Relaxed point defects in SrGeLi2S4 (I-42m)

Each is one defect in a periodic cell, named by the atoms that it adds and removes. Nearby atoms may have rearranged, and its site needn't be the most stable one. Unless it was free, the lattice is the bulk crystal's, which may come from another functional.

S in place of one Li atom (Ge6Li11S25Sr6, charge +3), loosely relaxed in r2SCAN:
48
Lattice="-6.5622 0 7.8233 -6.5622 0 -7.8233 -3.2811 -9.8433 -3.9116" pbc="T T T"
S -8.891 -8.144 -9.117
Ge -10.133 -9.78 -7.836
S -11.233 -8.504 -6.471
S -8.434 -4.568 -6.461
Li -6.549 -9.783 -5.859
Li -13.187 -9.832 -5.79
Li -9.83 -6.548 -5.84
Li -6.479 -3.232 -5.765
S -7.957 -1.264 -5.262
S -7.803 -7.815 -5.074
S -11.865 -5.311 -5.077
S -5.192 -5.263 -5.054
Sr -9.862 -9.799 -3.917
Ge -13.123 -6.618 -3.821
Ge -6.582 -6.457 -3.844
Sr -9.855 -3.34 -3.838
S -5.247 -1.064 -2.912
S -11.867 -7.872 -2.521
S -5.326 -7.821 -2.477
S -14.36 -5.273 -2.487
S -7.77 -5.188 -2.507
S -3.367 -6.606 -2.346
Li -9.826 -6.549 -1.956
Li -13.016 -3.212 -1.967
Li -6.616 -3.076 -2.048
S -1.991 -2.056 -1.402
S -8.532 -8.578 -1.33
S -11.115 -4.549 -1.254
S -8.565 -1.936 -1.251
S -4.281 -5.03 -1.245
Ge -9.819 -9.842 -0.04
Ge -3.039 -3.369 -0.016
Ge -9.84 -3.248 0
Sr -6.729 -6.606 0.144
Sr -12.986 -6.511 0.106
S -4.692 -2.283 0.911
S -11.094 -8.584 1.272
S -8.605 -4.552 1.304
S -11.14 -1.933 1.251
Li -9.666 -0.114 1.803
Li -9.852 -6.567 1.992
Li -6.584 -3.382 1.968
Li -3.548 -0.321 1.995
S -7.742 -1.322 2.576
S -7.924 -7.844 2.774
Sr -9.771 -3.178 3.776
S -5.222 -1.263 5.121
Sr -6.594 -0.097 7.707

S in place of one Li atom (Ge6Li11S25Sr6, charge -1), loosely relaxed in r2SCAN:
48
Lattice="-6.5622 0 7.8233 -6.5622 0 -7.8233 -3.2811 -9.8433 -3.9116" pbc="T T T"
S -8.524 -8.866 -9.044
S -9.205 -6.946 -8.947
Sr -6.574 -6.471 -7.838
S -11.183 -8.656 -6.523
Li -9.724 -6.605 -6.484
S -8.519 -4.425 -6.549
Li -6.624 -9.795 -5.922
Li -13.185 -9.823 -5.841
Li -6.553 -3.268 -5.83
S -11.634 -5.441 -5.403
S -7.94 -7.816 -5.285
S -5.307 -5.3 -5.177
S -7.93 -1.379 -5.164
Ge -6.639 -6.606 -3.957
Ge -13.044 -6.462 -4.037
Sr -9.863 -9.809 -3.878
Sr -3.357 -9.76 -3.903
Sr -9.904 -3.35 -3.943
Sr -3.352 -3.318 -3.879
Ge -6.699 -0.177 -3.815
S -5.458 -7.976 -2.716
S -7.872 -5.28 -2.663
S -11.912 -7.762 -2.621
S -5.354 -1.367 -2.555
Li -9.868 -6.534 -1.953
Li -6.615 -3.306 -1.832
Li -13.054 -3.102 -1.821
S -8.6 -8.529 -1.276
S -11.138 -4.516 -1.266
S -4.57 -4.481 -1.288
S -2.046 -1.901 -1.254
S -8.601 -1.964 -1.244
Sr -6.446 -6.578 -0.112
Ge -9.889 -9.799 -0.006
Ge -9.847 -3.272 0.02
Ge -3.326 -3.221 0.009
S -8.559 -4.586 1.227
S -11.15 -8.512 1.28
S -11.149 -1.978 1.278
S -4.663 -2.013 1.314
Li -9.746 -0.023 1.82
Li -9.834 -6.536 1.983
Li -3.391 -0.063 1.975
Li -6.647 -3.464 2.347
S -7.85 -7.804 2.662
S -7.885 -1.264 2.656
S -7.5 -4.766 4.729
S -5.286 -1.212 5.167

S in place of one Li atom (Ge6Li11S25Sr6, charge -3), loosely relaxed in r2SCAN:
48
Lattice="-6.5622 0 7.8233 -6.5622 0 -7.8233 -3.2811 -9.8433 -3.9116" pbc="T T T"
S -8.306 -8.705 -9.016
Sr -6.642 -6.507 -7.782
S -11.209 -8.596 -6.644
S -8.575 -4.451 -6.544
Li -9.938 -6.498 -6.164
Li -6.487 -3.275 -5.929
Li -13.09 -9.786 -5.798
Li -6.517 -9.594 -5.661
S -8.113 -7.704 -5.555
S -5.251 -5.161 -5.308
S -11.795 -5.242 -5.206
S -7.694 -1.448 -4.969
Sr -9.674 -9.664 -3.957
Ge -6.619 -6.572 -3.901
Ge -13.086 -6.504 -3.901
Sr -3.343 -3.33 -3.866
Sr -16.296 -9.747 -3.785
Sr -9.764 -3.349 -3.84
Ge -6.43 -0.001 -3.839
S -5.837 -9.137 -3.274
S -11.774 -7.792 -2.64
S -14.332 -5.206 -2.643
S -5.205 -1.266 -2.473
S -4.668 -7.659 -2.381
S -7.972 -5.063 -2.44
Li -13.103 -3.213 -1.998
Li -9.828 -6.433 -1.888
Li -6.604 -3.189 -1.933
S -4.58 -4.458 -1.255
S -1.943 -1.987 -1.34
S -8.523 -8.495 -1.25
S -11.177 -4.458 -1.216
S -8.533 -1.847 -1.14
Sr -6.501 -6.476 -0.132
Ge -9.819 -9.761 0.028
Ge -9.806 -3.234 0.04
Ge -3.27 -3.183 -0.021
S -11.063 -8.444 1.279
S -8.492 -4.526 1.284
S -4.575 -1.967 1.325
S -11.045 -1.926 1.33
Li -6.523 -3.249 1.944
Li -9.689 -0.021 1.98
Li -9.85 -6.458 2.074
Li -3.326 -0.279 2.496
S -7.788 -7.788 2.625
S -7.781 -1.276 2.707
S -5.19 -1.209 5.168

S in place of one Li atom (Ge6Li11S25Sr6, charge +2, atomic moments summing to 0.7 μB), loosely relaxed in r2SCAN:
48
Lattice="-6.5622 0 7.8233 -6.5622 0 -7.8233 -3.2811 -9.8433 -3.9116" pbc="T T T"
S -8.793 -8.4 -9.26
Ge -10.059 -9.832 -7.822
S -11.172 -8.495 -6.525
S -8.523 -4.57 -6.537
Li -6.521 -9.802 -5.862
Li -9.829 -6.529 -5.831
Li -6.532 -3.284 -5.829
S -7.924 -1.307 -5.216
S -7.81 -7.836 -5.116
S -11.857 -5.281 -5.105
S -5.216 -5.285 -5.101
Sr -9.825 -9.815 -3.887
Ge -13.105 -6.611 -3.861
Ge -6.591 -6.482 -3.881
Sr -9.872 -3.319 -3.872
S -5.245 -1.117 -2.816
S -11.843 -7.87 -2.558
S -7.817 -5.224 -2.568
S -5.361 -7.895 -2.519
S -14.38 -5.346 -2.514
S -3.335 -6.846 -2.311
Li -6.561 -3.167 -2.01
Li -9.838 -6.546 -1.936
Li -13.071 -3.235 -1.94
Li -9.857 -0.001 -1.942
S -8.538 -8.545 -1.28
S -4.551 -4.594 -1.29
S -2.003 -2.022 -1.333
S -11.124 -4.544 -1.246
S -8.541 -1.953 -1.232
Ge -9.825 -9.828 -0.013
Ge -9.838 -3.256 0.014
Ge -3.216 -3.313 -0.015
Sr -13.038 -6.519 0.067
Sr -6.643 -6.531 0.098
S -4.611 -2.084 1.173
S -11.098 -8.551 1.282
S -8.586 -4.541 1.318
S -11.144 -1.959 1.271
Li -9.676 -0.108 1.764
Li -9.812 -6.573 2.008
Li -6.572 -3.308 1.96
Li -3.419 -0.16 2.051
S -7.788 -1.3 2.634
S -7.844 -7.864 2.693
Sr -9.799 -3.233 3.876
S -5.245 -1.273 5.151
Sr -6.573 -0.086 7.696

S in place of one Li atom (Ge6Li11S25Sr6, charge -2, atomic moments summing to 0.6 μB), loosely relaxed in r2SCAN:
48
Lattice="-6.5622 0 7.8233 -6.5622 0 -7.8233 -3.2811 -9.8433 -3.9116" pbc="T T T"
S -8.498 -8.62 -9.079
Sr -6.649 -6.512 -7.848
Ge -9.742 -9.84 -7.737
S -11.137 -8.555 -6.572
S -8.557 -4.481 -6.561
Li -9.894 -6.486 -6.096
Li -6.514 -3.219 -5.965
Li -13.054 -9.792 -5.779
Li -6.455 -9.635 -5.628
S -7.984 -7.659 -5.413
S -5.255 -5.107 -5.299
S -11.795 -5.254 -5.19
S -7.727 -1.48 -4.874
Ge -6.625 -6.389 -3.981
Sr -16.273 -9.754 -3.879
Sr -9.632 -9.713 -3.896
Ge -13.076 -6.514 -3.891
Sr -9.799 -3.359 -3.842
Sr -3.292 -3.295 -3.842
S -5.841 -9.312 -3.311
S -11.778 -7.804 -2.624
S -5.041 -7.53 -2.573
S -14.315 -5.213 -2.647
S -7.894 -5.128 -2.511
S -5.138 -1.185 -2.493
Li -13.069 -3.239 -1.998
Li -6.538 -3.157 -1.971
Li -13.046 -9.807 -1.894
Li -9.819 -6.485 -1.879
S -4.582 -4.506 -1.287
S -1.936 -2.03 -1.329
S -8.489 -8.497 -1.238
S -11.118 -4.477 -1.216
S -8.492 -1.888 -1.156
Ge -9.808 -9.751 0.022
Sr -6.499 -6.473 -0.028
Ge -9.792 -3.213 0.046
Ge -3.279 -3.24 -0.036
S -11.066 -8.438 1.264
S -8.522 -4.525 1.309
S -4.592 -2.056 1.319
S -11.055 -1.907 1.306
Li -6.554 -3.267 1.992
Li -9.838 -6.474 2.069
Li -3.367 -0.327 2.522
S -7.783 -7.783 2.626
S -7.787 -1.235 2.693
S -5.193 -1.209 5.163

S in place of one Sr atom (Ge6Li12S25Sr5, charge +2), loosely relaxed in r2SCAN:
48
Lattice="-6.5622 0 7.8233 -6.5622 0 -7.8233 -3.2811 -9.8433 -3.9116" pbc="T T T"
S -8.439 -8.569 -8.84
Li -6.995 -9.603 -6.798
S -11.202 -8.603 -6.568
S -8.508 -4.449 -6.527
Li -9.881 -6.557 -6.041
Li -6.52 -3.158 -5.898
S -7.94 -7.851 -5.351
S -5.244 -5.368 -5.286
S -7.886 -1.284 -5.236
S -11.743 -5.256 -5.124
S -4.368 -9.75 -4.457
Ge -6.595 -6.655 -4.146
Sr -9.882 -9.841 -3.946
Ge -6.633 -0.049 -3.927
Ge -13.068 -6.496 -3.849
Sr -9.704 -3.349 -3.814
S -5.231 -8.317 -3.109
S -11.717 -1.411 -2.65
S -5.398 -1.397 -2.664
S -11.833 -7.808 -2.551
S -7.59 -5.547 -2.54
Li -13.389 -9.701 -2.369
Li -2.977 -6.786 -2.245
Li -9.807 -6.595 -1.975
Li -6.524 -3.363 -1.856
Li -12.975 -3.244 -1.815
Li -9.892 -0.023 -1.816
S -11.005 -4.62 -1.255
S -4.432 -4.524 -1.279
S -8.493 -2.059 -1.239
S -2.188 -1.613 -1.2
S -8.57 -8.505 -1.087
Sr -13.174 -6.374 -0.091
Ge -9.807 -3.284 0.043
Ge -3.379 -3.254 0.164
Sr -6.589 -6.532 0.277
S -11.115 -2.011 1.248
S -8.52 -4.548 1.348
S -4.668 -1.977 1.36
S -11.024 -8.741 1.549
Li -9.702 -6.528 2.05
Li -6.604 -3.274 2.172
Li -3.373 -0.116 2.225
S -7.937 -1.187 2.731
S -7.852 -7.834 2.843
Sr -9.937 -3.279 3.78
Ge -6.408 -0.197 3.918
S -7.797 -5.124 5.19

S in place of one Sr atom (Ge6Li12S25Sr5, charge -2), loosely relaxed in r2SCAN:
48
Lattice="-6.5622 0 7.8233 -6.5622 0 -7.8233 -3.2811 -9.8433 -3.9116" pbc="T T T"
S -8.513 -8.529 -8.916
Sr -6.607 -6.471 -7.855
S -8.565 -4.569 -6.491
S -11.113 -8.573 -6.433
Li -6.605 -3.121 -5.977
Li -6.401 -9.512 -5.941
Li -9.843 -6.56 -5.841
S -7.847 -7.748 -5.161
S -11.816 -5.241 -5.208
S -5.321 -5.218 -5.149
S -7.816 -1.393 -4.832
Ge -13.125 -6.568 -4.004
Sr -9.784 -9.825 -3.912
Ge -6.558 -6.528 -3.842
Sr -9.857 -3.286 -3.85
Ge -6.502 -0.001 -3.772
S -11.849 -7.809 -2.7
S -5.248 -7.755 -2.58
S -7.89 -5.276 -2.57
S -5.142 -1.242 -2.507
Li -13.199 -9.779 -2.052
Li -3.19 -6.674 -2.086
Li -13.001 -3.275 -1.99
Li -6.562 -3.258 -2.009
Li -9.927 -0.046 -1.883
Li -9.863 -6.666 -1.736
S -8.399 -8.676 -1.429
S -4.557 -4.689 -1.301
S -1.95 -2.253 -1.342
S -11.114 -4.545 -1.235
S -8.547 -1.999 -1.187
S -1.722 -0.453 -0.368
Ge -9.785 -9.813 -0.12
Sr -6.562 -6.651 0.002
Ge -3.342 -3.416 0.012
Ge -9.844 -3.269 0.077
S -11.044 -8.276 0.83
S -4.56 -2.074 1.24
S -8.562 -4.621 1.284
S -11.114 -1.986 1.32
Li -2.971 -0.174 1.652
Li -6.593 -3.283 1.946
Li -9.875 -6.613 2.084
S -7.849 -7.842 2.592
S -7.859 -1.255 2.575
Sr -9.886 -3.255 3.833
S -7.821 -5.247 5.112
S -5.297 -1.299 5.07

S in place of one Sr atom (Ge6Li12S25Sr5, charge -4), loosely relaxed in r2SCAN:
48
Lattice="-6.5622 0 7.8233 -6.5622 0 -7.8233 -3.2811 -9.8433 -3.9116" pbc="T T T"
S -8.569 -8.576 -8.894
Sr -6.668 -6.5 -7.8
S -8.622 -4.592 -6.62
S -11.14 -8.595 -6.436
Li -6.786 -2.949 -6.365
Li -9.845 -6.566 -5.934
Li -13.111 -9.829 -5.669
S -7.803 -7.871 -5.228
S -11.886 -5.287 -5.166
Li -5.541 -9.144 -5.077
S -5.373 -5.221 -5.11
S -7.896 -1.316 -4.993
Sr -9.851 -3.34 -4.094
Ge -13.19 -6.571 -3.913
Ge -6.654 -6.541 -3.87
Sr -3.372 -3.309 -3.765
Ge -6.566 -0.071 -3.781
S -5.351 -7.937 -2.758
S -11.894 -7.84 -2.652
S -8.065 -5.349 -2.636
S -5.358 -1.399 -2.498
Li -3.386 -6.726 -1.981
Li -13.198 -9.813 -1.933
Li -6.642 -3.442 -1.908
Li -12.761 -2.642 -1.655
Li -9.989 -6.693 -1.61
S -8.54 -8.654 -1.45
S -4.846 -4.908 -1.203
S -11.22 -4.477 -1.192
S -8.557 -2.039 -1.161
Ge -3.269 -3.302 -0.384
S -1.1 -1.23 -0.334
Sr -6.692 -6.774 0.002
Sr -6.483 -0.03 0.012
Ge -9.862 -3.287 0.113
S -10.911 -8.087 0.858
S -4.579 -2.099 1.141
S -8.566 -4.649 1.298
S -11.068 -2.044 1.454
Li -6.557 -3.287 1.848
Li -3.27 -0.161 1.831
Li -9.836 -6.526 2.212
S -7.834 -1.25 2.464
S -7.88 -7.868 2.665
Ge -6.592 -0.054 3.915
S -4.896 -1.161 4.858
S -7.932 -5.335 5.211
S -8.106 -1.429 5.452

S in place of one Sr atom (Ge6Li12S25Sr5, charge +1, atomic moments summing to 0.7 μB), relaxed in r2SCAN:
48
Lattice="-6.5622 0 7.8233 -6.5622 0 -7.8233 -3.2811 -9.8433 -3.9116" pbc="T T T"
S -8.377 -8.58 -8.773
Sr -6.59 -6.368 -7.851
Li -7.086 -9.454 -6.711
S -11.159 -8.588 -6.511
S -8.537 -4.499 -6.521
Li -9.847 -6.572 -5.917
Li -6.539 -3.15 -5.925
S -5.283 -5.318 -5.239
S -7.869 -1.255 -5.18
S -7.881 -7.798 -5.142
S -11.766 -5.244 -5.145
Sr -9.873 -9.806 -3.935
Ge -13.09 -6.539 -3.916
Ge -6.557 -6.543 -3.906
Sr -9.708 -3.302 -3.865
Ge -6.603 -0.04 -3.871
S -11.713 -1.414 -2.735
S -11.835 -7.799 -2.588
S -5.243 -7.808 -2.631
S -7.784 -5.304 -2.557
S -5.339 -1.382 -2.604
Li -13.256 -9.767 -2.221
Li -3.082 -6.763 -2.078
Li -9.83 -6.545 -2.001
Li -12.914 -3.339 -2.013
Li -6.54 -9.801 -1.891
Li -6.561 -3.324 -1.847
Li -9.896 -0.03 -1.83
S -1.928 -2.086 -1.383
S -4.477 -4.609 -1.313
S -8.617 -8.517 -1.155
S -11.044 -4.597 -1.231
S -8.523 -2.016 -1.211
S -1.27 -0.237 -0.699
Sr -6.571 -6.583 0.133
Ge -9.817 -3.274 0.066
Ge -3.356 -3.33 0.072
S -4.563 -1.939 1.229
S -8.522 -4.587 1.312
S -11.116 -1.987 1.27
S -11.157 -8.909 1.522
Li -6.559 -3.277 2.014
Li -9.761 -6.549 2.15
S -7.891 -1.245 2.625
S -7.838 -7.847 2.722
Sr -9.926 -3.288 3.771
Ge -6.441 -0.195 3.878
S -7.824 -5.207 5.161

S in place of one Sr atom (Ge6Li12S25Sr5, charge -1, atomic moments summing to 0.7 μB), relaxed in r2SCAN:
48
Lattice="-6.5622 0 7.8233 -6.5622 0 -7.8233 -3.2811 -9.8433 -3.9116" pbc="T T T"
S -8.486 -8.507 -8.929
Ge -9.803 -9.823 -7.769
S -11.127 -8.597 -6.472
S -8.559 -4.572 -6.518
Li -6.56 -3.183 -5.962
Li -6.595 -9.663 -5.92
Li -9.849 -6.584 -5.874
S -5.308 -5.261 -5.182
S -11.787 -5.242 -5.189
S -7.861 -7.786 -5.126
S -7.833 -1.308 -5.039
Ge -13.117 -6.553 -3.983
Sr -9.862 -9.819 -3.91
Sr -9.814 -3.26 -3.886
Ge -6.552 -6.531 -3.846
S -11.844 -7.801 -2.665
S -7.851 -5.238 -2.599
S -5.219 -1.289 -2.582
S -5.25 -7.722 -2.543
Li -13.21 -9.79 -2.068
Li -3.16 -6.652 -2.083
Li -12.923 -3.312 -2.025
Li -9.822 -6.587 -1.936
Li -6.545 -3.274 -1.936
Li -9.944 -0.038 -1.86
S -8.51 -8.599 -1.357
S -4.518 -4.629 -1.321
S -11.077 -4.588 -1.243
S -1.811 -2.192 -1.226
S -8.543 -2.001 -1.228
S -1.598 -0.411 -0.265
Sr -6.565 -6.625 0.029
Sr -13.117 -6.518 -0.005
Ge -3.346 -3.382 0.034
Ge -9.832 -3.276 0.052
S -11.144 -8.501 1.082
S -4.562 -2.011 1.22
S -8.547 -4.615 1.276
S -11.114 -1.999 1.285
Li -3.143 -0.015 1.73
Li -9.867 -6.643 2.041
Li -6.577 -3.284 1.969
S -7.843 -7.831 2.616
S -7.872 -1.27 2.582
Sr -9.885 -3.283 3.787
Ge -6.54 -0.011 3.841
S -7.804 -5.216 5.126
S -5.262 -1.321 5.055

S in place of one Sr atom (Ge6Li12S25Sr5, charge -3, atomic moments summing to 0.6 μB), loosely relaxed in r2SCAN:
48
Lattice="-6.5622 0 7.8233 -6.5622 0 -7.8233 -3.2811 -9.8433 -3.9116" pbc="T T T"
S -8.572 -8.557 -8.926
Sr -6.654 -6.531 -7.82
S -11.158 -8.577 -6.473
S -8.624 -4.652 -6.474
Li -6.67 -3.146 -6.099
Li -9.844 -6.619 -5.834
Li -13.157 -9.82 -5.737
Li -5.59 -9.246 -5.207
S -7.772 -7.902 -5.209
S -11.848 -5.258 -5.175
S -5.369 -5.239 -5.18
S -7.9 -1.353 -4.974
Ge -6.609 -6.555 -3.886
Ge -13.158 -6.536 -3.93
Sr -9.872 -3.305 -3.928
Sr -3.423 -3.315 -3.895
Ge -6.569 -0.05 -3.806
S -5.26 -7.892 -2.767
S -11.864 -7.812 -2.666
S -7.96 -5.331 -2.612
S -5.359 -1.365 -2.521
Li -13.202 -9.78 -1.966
Li -3.293 -6.675 -2.035
Li -6.621 -3.363 -1.923
Li -13.05 -2.898 -1.831
Li -9.937 -6.648 -1.648
S -8.427 -8.618 -1.484
S -4.675 -4.742 -1.292
S -11.209 -4.487 -1.213
S -8.585 -2.019 -1.202
S -1.45 -1.553 -0.259
Ge -9.763 -9.8 -0.124
Ge -3.241 -3.294 -0.056
Sr -6.578 -6.659 -0.015
Sr -6.513 -0.023 -0.024
Ge -9.881 -3.26 0.087
S -10.882 -8.139 0.85
S -8.558 -4.604 1.272
S -4.626 -2.089 1.259
S -11.098 -1.995 1.396
Li -3.161 -0.151 1.75
Li -6.602 -3.27 1.968
Li -9.804 -6.516 2.138
S -7.829 -1.192 2.499
S -7.856 -7.817 2.642
S -5.091 -1.183 4.984
S -7.871 -5.259 5.2
S -8.358 -1.518 5.497

Li in place of one S atom (Ge6Li13S23Sr6, charge +1), loosely relaxed in r2SCAN:
48
Lattice="-6.5622 0 7.8233 -6.5622 0 -7.8233 -3.2811 -9.8433 -3.9116" pbc="T T T"
Ge -9.673 -9.573 -8.121
Sr -6.405 -6.417 -7.59
S -11.102 -8.495 -6.637
S -8.601 -4.569 -6.518
Li -13.095 -9.81 -5.975
Li -9.883 -6.559 -5.872
Li -6.632 -3.252 -5.704
S -7.813 -7.793 -5.203
S -5.226 -5.257 -5.052
S -7.86 -1.255 -5.144
S -11.904 -5.3 -5.03
Sr -9.691 -9.811 -4.025
Sr -9.844 -3.238 -3.901
Sr -3.353 -3.154 -3.882
Ge -13.125 -6.616 -3.786
Ge -6.581 -6.544 -3.85
S -5.299 -1.155 -2.745
S -5.302 -7.885 -2.614
S -7.866 -5.255 -2.591
S -11.996 -7.996 -2.437
S -14.492 -5.555 -2.367
Li -14.533 -8.189 -2.16
Li -3.641 -6.293 -2.132
Li -13.154 -3.349 -2.002
Li -6.616 -3.118 -2.017
Li -3.296 -0.013 -2.034
Li -9.853 -6.588 -1.901
S -11.123 -4.557 -1.266
S -2.048 -2.099 -1.338
S -8.553 -8.556 -1.243
S -4.726 -4.462 -1.209
S -8.594 -1.898 -1.084
Sr -6.575 -6.563 0.038
Ge -3.323 -3.285 0.035
Sr -0.225 -0.22 -0.042
Ge -9.876 -3.311 0.07
Li -9.369 -0.511 1.14
S -11.111 -8.58 1.31
S -8.596 -4.605 1.343
S -11.199 -2.013 1.315
S -4.566 -1.98 1.305
Li -6.563 -3.293 1.895
Li -9.818 -6.631 2.105
Li -3.277 -0.026 2.07
S -7.782 -1.36 2.681
S -7.911 -7.999 2.942
Ge -6.551 -0.012 3.927
S -5.282 -1.296 5.215

Li in place of one S atom (Ge6Li13S23Sr6, charge +3), loosely relaxed in r2SCAN:
48
Lattice="-6.5622 0 7.8233 -6.5622 0 -7.8233 -3.2811 -9.8433 -3.9116" pbc="T T T"
S -11.132 -8.489 -6.483
S -8.494 -4.501 -6.547
Li -13.237 -9.807 -5.877
Li -6.518 -9.755 -5.905
Li -9.725 -6.473 -5.861
Li -6.506 -3.335 -5.682
S -7.794 -7.808 -5.214
S -11.836 -5.332 -5.174
S -7.873 -1.308 -5.165
S -5.103 -5.308 -4.996
Ge -6.531 -6.596 -3.859
Ge -13.088 -6.544 -3.874
Sr -9.886 -3.319 -3.923
Sr -9.652 -9.765 -3.781
Ge -6.99 -0.36 -3.487
Li -3.75 -6.08 -2.766
S -5.229 -7.937 -2.611
S -7.825 -5.28 -2.635
S -5.269 -1.233 -2.601
S -12.026 -7.918 -2.46
S -14.485 -5.468 -2.491
Li -14.563 -7.959 -2.422
Li -13.172 -3.32 -2.015
Li -6.598 -9.835 -1.883
Li -9.838 -6.55 -1.894
Li -6.601 -3.273 -1.814
S -2.08 -2.037 -1.41
S -11.11 -4.511 -1.308
S -8.524 -8.512 -1.235
S -4.63 -4.522 -1.223
S -8.554 -1.819 -1.112
Ge -9.818 -9.836 -0.021
Sr -6.558 -6.516 -0.043
Ge -9.871 -3.252 0.014
Ge -3.269 -3.285 -0.013
Sr -12.919 -6.357 0.196
Li -9.377 -0.435 1.138
S -11.099 -8.549 1.245
S -8.569 -4.54 1.264
S -11.204 -1.959 1.281
S -4.502 -1.998 1.29
Li -9.761 -6.608 1.922
Li -6.51 -3.278 1.86
S -7.74 -1.316 2.599
S -7.928 -7.93 2.886
Sr -9.784 -3.135 3.839
S -5.278 -1.309 5.151
Sr -6.753 -0.203 7.587

Li in place of one S atom (Ge6Li13S23Sr6, charge -1), loosely relaxed in r2SCAN:
48
Lattice="-6.5622 0 7.8233 -6.5622 0 -7.8233 -3.2811 -9.8433 -3.9116" pbc="T T T"
Ge -9.624 -9.574 -8.228
S -11.042 -8.487 -6.73
S -8.519 -4.478 -6.611
Li -9.848 -6.47 -5.992
Li -13.107 -9.762 -5.886
Li -6.58 -3.227 -5.826
S -11.708 -5.049 -5.624
S -7.859 -7.814 -5.204
S -7.827 -1.254 -5.228
S -5.272 -5.27 -5.14
Sr -9.908 -3.259 -4.059
Sr -9.909 -9.756 -3.97
Ge -6.596 -6.545 -3.888
Ge -12.81 -6.353 -3.761
Sr -3.276 -3.383 -3.809
S -5.234 -1.162 -2.875
S -5.281 -7.852 -2.656
S -7.909 -5.287 -2.638
S -11.795 -1.309 -2.586
Li -14.442 -7.956 -2.473
S -14.673 -5.536 -2.254
S -12.012 -8.216 -2.152
Li -6.626 -3.105 -2.188
Li -13.232 -3.432 -2.001
Li -3.315 -0.034 -1.955
Li -6.502 -9.805 -1.889
Li -9.963 -6.702 -1.863
Li -3.648 -6.386 -1.728
S -2.01 -2.044 -1.377
S -11.137 -4.58 -1.335
S -4.779 -4.39 -1.278
S -8.539 -8.587 -1.223
S -8.547 -1.962 -1.246
Sr -0.115 -0.164 -0.095
Ge -9.856 -3.295 -0.034
Ge -3.327 -3.239 -0.039
Sr -13.004 -6.488 0.133
Sr -6.602 -6.528 0.115
S -4.516 -1.79 1.141
S -11.163 -2.023 1.24
S -11.089 -8.621 1.342
S -8.628 -4.58 1.291
Li -6.467 -3.243 1.629
Li -9.773 -6.66 2.141
Li -9.609 -0.463 2.092
S -7.705 -1.556 2.796
S -7.798 -7.88 2.904
Ge -6.534 -0.059 3.946

Li in place of one S atom (Ge6Li13S23Sr6, charge +2, atomic moments summing to 0.5 μB), relaxed in r2SCAN:
48
Lattice="-6.5622 0 7.8233 -6.5622 0 -7.8233 -3.2811 -9.8433 -3.9116" pbc="T T T"
Ge -9.892 -9.788 -7.856
Sr -6.386 -6.391 -7.587
S -11.134 -8.492 -6.551
S -8.57 -4.544 -6.511
Li -13.177 -9.834 -5.934
Li -6.555 -9.816 -5.915
Li -9.826 -6.528 -5.843
Li -6.583 -3.297 -5.696
S -7.807 -7.803 -5.189
S -7.878 -1.285 -5.165
S -11.888 -5.307 -5.064
S -5.18 -5.28 -5.012
Sr -9.673 -9.804 -3.89
Sr -9.872 -3.277 -3.878
Sr -3.302 -3.14 -3.92
Ge -13.115 -6.595 -3.806
Ge -6.562 -6.568 -3.837
S -5.289 -1.191 -2.674
S -5.272 -7.914 -2.599
S -7.861 -5.274 -2.596
S -12.003 -7.982 -2.447
Li -3.696 -6.168 -2.431
S -14.494 -5.553 -2.382
Li -14.507 -8.152 -2.284
Li -13.167 -3.355 -1.999
Li -9.856 -6.579 -1.876
Li -6.642 -3.19 -1.93
S -2.06 -2.086 -1.365
S -11.125 -4.54 -1.259
S -8.538 -8.536 -1.227
S -4.711 -4.47 -1.2
S -8.587 -1.87 -1.074
Sr -0.229 -0.23 -0.132
Sr -6.579 -6.53 0.013
Ge -3.303 -3.287 0.023
Ge -9.881 -3.285 0.067
Li -9.355 -0.504 1.09
S -11.108 -8.579 1.292
S -8.599 -4.578 1.336
S -11.211 -1.981 1.319
S -4.53 -1.993 1.32
Li -6.546 -3.288 1.891
Li -9.8 -6.629 2.046
Li -3.301 -0.006 2.059
S -7.771 -1.342 2.646
S -7.918 -7.986 2.931
Ge -6.55 -0.007 3.909
S -5.3 -1.308 5.198

Li in place of one Sr atom (Ge6Li13S24Sr5, charge -1), loosely relaxed in r2SCAN:
48
Lattice="-6.5622 0 7.8233 -6.5622 0 -7.8233 -3.2811 -9.8433 -3.9116" pbc="T T T"
S -8.53 -8.524 -8.964
Ge -9.847 -9.842 -7.788
Sr -6.566 -6.56 -7.796
S -8.547 -4.542 -6.562
S -11.138 -8.572 -6.492
Li -6.555 -9.824 -5.863
Li -9.831 -6.564 -5.91
Li -6.578 -3.207 -5.906
S -7.845 -7.829 -5.156
S -11.819 -5.271 -5.188
S -5.292 -5.265 -5.16
S -7.871 -1.308 -5.071
Ge -13.134 -6.573 -3.95
Sr -9.852 -9.835 -3.921
Ge -6.546 -6.573 -3.871
Sr -9.841 -3.272 -3.891
Sr -3.299 -3.257 -3.915
S -11.85 -7.832 -2.651
S -14.394 -5.275 -2.669
S -5.251 -7.866 -2.646
S -7.849 -5.278 -2.618
S -5.278 -1.283 -2.585
Li -13.215 -9.809 -2.039
Li -9.847 -6.564 -1.954
Li -3.246 -6.636 -2.038
Li -6.56 -3.285 -1.954
Li -13.125 -3.277 -1.927
Li -9.88 -0.017 -1.914
S -8.534 -8.583 -1.322
S -11.138 -4.569 -1.251
S -4.548 -4.591 -1.272
S -1.98 -1.982 -1.297
S -8.564 -2.012 -1.236
Ge -9.849 -9.842 -0.063
Sr -6.555 -6.603 0
Ge -9.869 -3.275 0.04
Ge -3.265 -3.273 -0.034
S -11.113 -8.561 1.232
S -4.554 -2.001 1.242
S -8.571 -4.588 1.279
S -11.155 -1.982 1.272
Li -6.567 -3.285 1.934
Li -3.197 -0.027 1.878
Li -9.851 -6.59 2.036
S -7.861 -7.86 2.625
S -7.87 -1.267 2.585
S -5.306 -1.29 5.137
Li -6.705 -0.135 7.033
